Relaxed point defects in SbY2Te2K (P-3m1)

Each is one defect in a periodic cell, named by the atoms that it adds and removes. Nearby atoms may have rearranged, and its site needn't be the most stable one. Unless it was free, the lattice is the bulk crystal's, which may come from another functional.

Y in place of one Sb atom (K9Sb8Te18Y19, charge +3, atomic moments summing to 0.8 μB), loosely relaxed in r2SCAN+rVV10:
54
Lattice="-13.2752 0 0 -6.6376 -11.4966 0 -6.6376 3.8322 11.7078" pbc="T T T"
Sb -17.775 -7.814 0.042
Sb -8.756 -7.826 0.048
Sb -6.638 -3.898 0.029
Y -6.607 -10.424 0.233
Y -15.452 -8.995 1.771
Y -11.091 -9.002 1.76
Y -13.275 -5.196 1.784
Y -8.893 -5.089 1.803
Y -4.384 -5.09 1.802
Y -10.957 -1.484 1.808
Y -2.336 -1.465 1.776
Y -6.648 -1.327 1.808
Y -6.638 -8.187 2.336
Te -17.907 -10.277 3.214
Te -8.633 -10.283 3.196
Te -13.289 -2.582 3.409
Te -13.273 -10.279 3.515
Te -15.496 -6.461 3.497
Te -11.054 -6.467 3.491
Te -8.863 -2.562 3.545
Te -4.416 -2.556 3.534
Te -6.639 -5.843 3.878
K -22.126 -7.743 5.832
K -17.696 -7.738 5.837
K -13.273 -0.078 5.82
K -17.6 0.031 5.822
K -8.951 0.038 5.818
K -13.272 -7.735 5.862
K -15.404 -3.933 5.859
K -11.152 -3.932 5.851
K -6.628 -3.376 5.951
Te -21.956 -5.043 8.033
Te -17.858 -5.058 8.057
Te -15.465 -1.38 8.186
Te -11.078 -1.383 8.184
Te -17.686 2.506 8.226
Te -13.277 2.487 8.163
Te -8.861 2.497 8.22
Te -19.911 -1.157 8.31
Te -13.272 -5.377 8.53
Y -23.928 -6.37 9.651
Y -15.873 -6.408 9.706
Y -19.913 -6.449 9.887
Y -22.11 -2.579 9.899
Y -17.698 -2.587 9.904
Y -13.272 -2.59 9.947
Y -15.451 1.185 9.882
Y -11.1 1.187 9.879
Y -19.911 1.324 9.974
Sb -19.911 -3.892 11.67
Sb -22.129 -0.071 11.684
Sb -17.695 -0.074 11.684
Sb -11.11 3.747 11.688
Sb -15.503 3.759 11.686

Y in place of one Sb atom (K9Sb8Te18Y19, charge +5, atomic moments summing to 0.4 μB), loosely relaxed in r2SCAN+rVV10:
54
Lattice="-13.2752 0 0 -6.6376 -11.4966 0 -6.6376 3.8322 11.7078" pbc="T T T"
Sb -6.642 -3.927 0.046
Sb -17.769 -7.818 0.053
Sb -8.762 -7.828 0.053
Y -6.648 -10.209 0.269
Y -15.414 -8.991 1.776
Y -11.127 -8.996 1.773
Y -13.278 -5.213 1.795
Y -8.927 -5.065 1.823
Y -4.351 -5.064 1.813
Y -10.938 -1.496 1.809
Y -2.335 -1.493 1.799
Y -6.643 -1.338 1.818
Y -6.624 -8.106 2.353
Te -17.947 -10.267 3.111
Te -8.592 -10.269 3.109
Te -13.278 -2.573 3.381
Te -13.268 -10.293 3.534
Te -15.502 -6.474 3.508
Te -11.055 -6.476 3.504
Te -8.875 -2.545 3.561
Te -4.402 -2.541 3.555
Te -6.641 -5.838 3.901
K -22.129 -7.764 5.836
K -17.701 -7.755 5.84
K -15.397 -3.934 5.845
K -11.165 -3.935 5.842
K -13.269 -0.074 5.811
K -17.585 0.04 5.835
K -8.955 0.043 5.831
K -13.275 -7.732 5.881
K -6.636 -3.358 5.934
Te -21.954 -5.03 8.006
Te -17.877 -5.029 8.012
Te -15.457 -1.402 8.18
Te -11.077 -1.404 8.175
Te -13.277 2.482 8.174
Te -8.864 2.488 8.236
Te -19.907 -1.169 8.29
Te -17.692 2.493 8.25
Te -13.277 -5.505 8.723
Y -23.858 -6.4 9.636
Y -15.971 -6.413 9.635
Y -19.913 -6.45 9.874
Y -22.106 -2.577 9.887
Y -17.704 -2.573 9.89
Y -13.265 -2.568 9.929
Y -15.445 1.161 9.878
Y -11.108 1.161 9.874
Y -19.918 1.264 9.939
Sb -19.905 -3.894 11.659
Sb -22.118 -0.067 11.681
Sb -17.712 -0.065 11.682
Sb -15.491 3.747 11.688
Sb -11.069 3.743 11.687

Y in place of one K atom (K8Sb9Te18Y19, charge +2), relaxed in r2SCAN+rVV10:
54
Lattice="-13.2752 0 0 -6.6376 -11.4966 0 -6.6376 3.8322 11.7078" pbc="T T T"
Sb -13.272 -0.004 0.055
Y -15.486 -8.942 1.782
Y -11.068 -8.942 1.783
Y -6.637 -8.932 1.817
Y -13.278 -5.116 1.789
Y -8.836 -5.103 1.779
Y -4.441 -5.103 1.773
Y -11.048 -1.288 1.811
Y -6.638 -1.297 1.775
Y -2.224 -1.286 1.814
Te -13.278 -10.211 3.465
Te -15.483 -6.391 3.468
Te -11.074 -6.391 3.47
Te -6.638 -6.382 3.5
Te -8.844 -2.558 3.5
Te -4.433 -2.561 3.498
Te -17.8 -10.282 3.704
Te -8.754 -10.282 3.704
Te -13.277 -2.438 3.701
K -13.274 -7.669 5.843
K -17.65 -7.583 5.848
K -8.895 -7.585 5.847
Y -13.271 -0.003 5.845
K -8.756 0 5.85
K -4.518 -0.004 5.848
K -15.536 -3.919 5.851
K -11.015 -3.915 5.85
K -19.911 -3.832 5.855
Te -15.385 -1.217 7.995
Te -11.157 -1.219 7.995
Te -13.273 2.431 7.997
Te -22.112 -5.109 8.228
Te -17.703 -5.111 8.23
Te -13.27 -5.121 8.197
Te -19.909 -1.291 8.233
Te -17.703 2.555 8.199
Te -8.84 2.556 8.198
Y -24.348 -6.397 9.921
Y -19.908 -6.387 9.908
Y -15.469 -6.399 9.923
Y -22.118 -2.559 9.914
Y -17.699 -2.559 9.915
Y -13.271 -2.57 9.88
Y -19.911 1.292 9.922
Y -15.499 1.285 9.888
Y -11.049 1.282 9.882
Sb -13.276 -0.001 11.642
Sb -19.912 -3.834 11.703
Sb -15.477 -3.833 11.704
Sb -11.07 -3.835 11.703
Sb -17.696 0.001 11.704
Sb -8.854 0.003 11.703
Sb -15.489 3.828 11.703
Sb -11.057 3.825 11.702

Te in place of one Sb atom (K24Sb23Te49Y48, charge +1), relaxed in r2SCAN+rVV10:
144
Lattice="-8.8501 -15.3288 0 6.6376 -11.4966 11.7078 -13.2752 0 11.7078" pbc="T T T"
Sb -6.64 -11.501 0
Sb -4.425 -7.664 -0.001
Te 0.001 0.001 0
Y -8.85 -12.702 1.821
Y -6.634 -8.929 1.789
Y -4.435 -5.118 1.787
Y -2.277 -1.314 1.821
Te -11.046 -14.061 3.482
Te -6.654 -14.059 3.483
Te -8.851 -10.2 3.518
Te -4.428 -10.219 3.504
Te -6.641 -6.385 3.507
Te -2.218 -6.382 3.502
Te -4.444 -2.564 3.519
Te -0.002 -2.536 3.482
K -0.01 -7.658 5.844
K -6.642 -19.161 5.855
K -13.273 -15.325 5.857
K -8.85 -15.33 5.86
K -4.427 -15.322 5.856
K -11.063 -11.502 5.856
K -6.633 -11.498 5.857
K -2.212 -11.496 5.853
K -8.851 -7.652 5.866
K -4.427 -7.665 5.854
K -6.648 -3.838 5.867
K -2.209 -3.832 5.856
Te -8.851 -20.438 8.199
Te -4.424 -20.442 8.201
Te -15.489 -16.604 8.201
Te -11.063 -16.605 8.198
Te -6.637 -16.606 8.198
Te -2.212 -16.605 8.197
Te -13.274 -12.774 8.199
Te -8.848 -12.775 8.198
Te -4.425 -12.772 8.2
Te 0.003 -12.773 8.201
Te -11.062 -8.942 8.199
Te -6.639 -8.941 8.2
Te -2.213 -8.94 8.199
Te 2.197 -8.932 8.188
Te -8.855 -5.106 8.207
Te -4.425 -5.109 8.199
Y -6.647 -21.7 9.918
Y -2.212 -21.707 9.917
Y -13.271 -17.885 9.916
Y -8.853 -17.879 9.915
Y -4.426 -17.878 9.913
Y -0.004 -17.88 9.913
Y -15.468 -14.052 9.92
Y -11.056 -14.051 9.916
Y -6.637 -14.051 9.916
Y -2.217 -14.051 9.914
Y 2.204 -14.054 9.917
Y -13.268 -10.222 9.92
Y -8.847 -10.224 9.916
Y -4.43 -10.217 9.915
Y -0.018 -10.218 9.917
Y 4.363 -10.183 9.884
Y -11.053 -6.402 9.921
Y -6.634 -6.388 9.916
Y -2.216 -6.384 9.917
Y -8.841 -2.557 9.92
Sb -4.421 -22.999 11.706
Sb -11.062 -19.16 11.707
Sb -6.638 -19.159 11.706
Sb -2.213 -19.159 11.707
Sb -17.706 -15.328 11.708
Sb -13.273 -15.328 11.707
Sb -8.85 -15.328 11.707
Sb -4.426 -15.328 11.706
Sb -0.002 -15.328 11.707
Sb 4.428 -15.324 11.706
Sb -15.485 -11.497 11.707
Sb -11.061 -11.497 11.708
Sb -6.638 -11.497 11.708
Sb -2.214 -11.496 11.707
Sb 2.219 -11.496 11.706
Sb -13.274 -7.665 11.707
Sb -8.85 -7.666 11.708
Sb -4.425 -7.665 11.707
Sb 0 -7.664 11.705
Sb -11.066 -3.825 11.708
Sb -6.637 -3.832 11.709
Y -6.646 -24.268 13.494
Y -13.271 -20.441 13.497
Y -8.854 -20.437 13.498
Y -4.434 -20.423 13.493
Y -19.849 -16.642 13.53
Y -15.469 -16.607 13.497
Y -11.057 -16.608 13.499
Y -6.64 -16.601 13.498
Y -2.219 -16.603 13.495
Y -17.691 -12.771 13.497
Y -13.27 -12.774 13.501
Y -8.85 -12.774 13.499
Y -4.431 -12.774 13.498
Y -0.019 -12.772 13.494
Y -15.482 -8.944 13.502
Y -11.061 -8.946 13.502
Y -6.634 -8.946 13.499
Y -2.216 -8.94 13.498
Y -13.275 -5.118 13.497
Y -8.84 -5.124 13.497
Te -11.062 -21.717 15.215
Te -6.632 -21.719 15.208
Te -17.684 -17.893 15.226
Te -13.274 -17.885 15.215
Te -8.848 -17.885 15.215
Te -4.425 -17.883 15.215
Te -15.49 -14.052 15.213
Te -11.063 -14.053 15.215
Te -6.639 -14.051 15.217
Te -2.214 -14.051 15.215
Te -13.275 -10.219 15.217
Te -8.849 -10.219 15.216
Te -4.424 -10.22 15.216
Te 0.002 -10.22 15.212
Te -11.063 -6.382 15.214
Te -6.636 -6.387 15.216
K -8.839 -22.987 17.548
K -6.636 -19.173 17.549
K -13.278 -22.993 17.558
K -15.477 -19.167 17.57
K -11.06 -19.16 17.56
K -13.275 -15.329 17.562
K -8.855 -15.327 17.557
K -4.425 -15.323 17.559
K -11.06 -11.503 17.559
K -6.637 -11.495 17.554
K -2.214 -11.5 17.557
K -8.845 -7.664 17.559
Te -15.485 -24.289 19.933
Te -11.043 -24.261 19.895
Te -13.27 -20.443 19.912
Te -8.847 -20.44 19.908
Te -11.059 -16.605 19.911
Te -6.636 -16.625 19.897
Te -8.833 -12.766 19.931
Te -4.44 -12.763 19.932
Y -13.209 -25.511 21.594
Y -11.052 -21.707 21.627
Y -8.853 -17.896 21.626
Y -6.637 -14.123 21.593

Sb in place of one Te atom (K24Sb25Te47Y48, charge -1), relaxed in r2SCAN+rVV10:
144
Lattice="-8.8501 -15.3288 0 6.6376 -11.4966 11.7078 -13.2752 0 11.7078" pbc="T T T"
Sb -2.214 -3.833 0
Y -6.639 -8.946 1.797
Y -4.422 -5.111 1.794
Y -2.209 -1.277 1.798
Y -8.791 -12.806 1.857
Te -11.092 -14.056 3.512
Sb -6.639 -14.05 3.527
Te -8.861 -10.189 3.514
Te -4.418 -10.192 3.511
Te -6.642 -6.379 3.511
Te -2.214 -6.387 3.509
Te -4.433 -2.557 3.512
Te -0.018 -2.575 3.511
K -6.634 -19.146 5.844
K -8.84 -15.319 5.828
K -4.435 -15.323 5.828
K -6.64 -11.508 5.83
K -2.225 -11.503 5.843
K 0 -7.662 5.85
K -13.276 -15.331 5.858
K -11.051 -11.499 5.853
K -8.855 -7.663 5.861
K -4.429 -7.662 5.852
K -6.638 -3.831 5.858
K -2.21 -3.833 5.856
Te -8.84 -20.442 8.202
Te -4.423 -20.436 8.196
Te -15.483 -16.609 8.197
Te -11.055 -16.606 8.198
Te -6.636 -16.608 8.207
Te -2.214 -16.605 8.197
Te -13.272 -12.775 8.198
Te -8.85 -12.773 8.208
Te -4.422 -12.772 8.207
Te 0 -12.774 8.198
Te -11.069 -8.939 8.21
Te -6.635 -8.944 8.198
Te -2.21 -8.943 8.197
Te 2.213 -8.943 8.198
Te -8.846 -5.109 8.199
Te -4.422 -5.11 8.2
Y -6.618 -21.724 9.926
Y -2.209 -21.722 9.929
Y -13.273 -17.878 9.915
Y -8.846 -17.884 9.916
Y -4.424 -17.887 9.917
Y -0.002 -17.887 9.917
Y -6.637 -14.051 9.915
Y -2.211 -14.052 9.916
Y -15.494 -14.048 9.928
Y -11.065 -14.05 9.917
Y 2.217 -14.049 9.92
Y -13.292 -10.226 9.927
Y -8.851 -10.218 9.916
Y -4.425 -10.219 9.916
Y 0.006 -10.219 9.917
Y 4.435 -10.217 9.93
Y -11.064 -6.369 9.927
Y -6.639 -6.388 9.916
Y -2.208 -6.386 9.916
Y -8.856 -2.547 9.93
Sb -4.416 -22.997 11.721
Sb -0.001 -22.981 11.703
Sb -11.061 -19.162 11.708
Sb -6.639 -19.16 11.708
Sb -2.214 -19.158 11.709
Sb 2.21 -19.158 11.708
Sb -17.685 -15.335 11.703
Sb -13.272 -15.33 11.708
Sb -8.85 -15.328 11.709
Sb -4.424 -15.329 11.708
Sb 0 -15.329 11.709
Sb -15.498 -11.504 11.722
Sb -11.06 -11.494 11.707
Sb -6.635 -11.496 11.71
Sb -2.211 -11.496 11.707
Sb 2.21 -11.497 11.71
Sb 6.627 -11.501 11.705
Sb -13.271 -7.666 11.707
Sb -8.85 -7.667 11.707
Sb -4.424 -7.664 11.707
Sb -0.002 -7.664 11.706
Sb -11.061 -3.821 11.721
Sb -6.632 -3.833 11.705
Y -6.63 -24.269 13.498
Y -13.277 -20.438 13.498
Y -8.848 -20.44 13.498
Y -4.423 -20.444 13.498
Y -15.489 -16.605 13.504
Y -11.065 -16.604 13.497
Y -6.637 -16.608 13.497
Y -2.214 -16.608 13.499
Y -13.282 -12.773 13.496
Y -8.853 -12.773 13.496
Y -4.424 -12.774 13.497
Y 0.001 -12.774 13.5
Y -15.491 -8.947 13.496
Y -11.064 -8.941 13.498
Y -6.64 -8.939 13.496
Y -2.211 -8.942 13.497
Y -13.272 -5.106 13.497
Y -8.853 -5.103 13.495
Y -19.911 -16.537 13.563
Y -17.761 -12.809 13.564
Te -11.063 -21.716 15.217
Te -6.64 -21.714 15.221
Te -17.677 -17.906 15.219
Te -13.266 -17.889 15.219
Te -8.852 -17.883 15.216
Te -4.43 -17.877 15.218
Te -15.457 -14.058 15.22
Te -11.056 -14.053 15.217
Te -2.215 -14.051 15.218
Te -6.639 -14.049 15.216
Te -13.273 -10.218 15.218
Te -8.848 -10.219 15.219
Te -4.427 -10.219 15.216
Te -0.007 -10.219 15.218
Te -11.059 -6.388 15.219
Te -6.633 -6.393 15.216
K -13.274 -22.994 17.568
K -8.852 -22.995 17.566
K -15.482 -19.164 17.563
K -11.06 -19.162 17.566
K -6.638 -19.16 17.565
K -13.271 -15.333 17.563
K -8.849 -15.329 17.566
K -4.427 -15.325 17.567
K -11.062 -11.498 17.563
K -6.636 -11.496 17.569
K -2.214 -11.495 17.566
K -8.846 -7.664 17.566
Te -15.483 -24.272 19.912
Te -11.065 -24.272 19.912
Te -13.274 -20.436 19.906
Te -8.852 -20.435 19.907
Te -11.061 -16.606 19.91
Te -6.64 -16.604 19.908
Te -8.852 -12.775 19.905
Te -4.425 -12.769 19.911
Y -13.274 -25.548 21.647
Y -11.064 -21.723 21.639
Y -8.848 -17.885 21.63
Y -6.631 -14.044 21.639
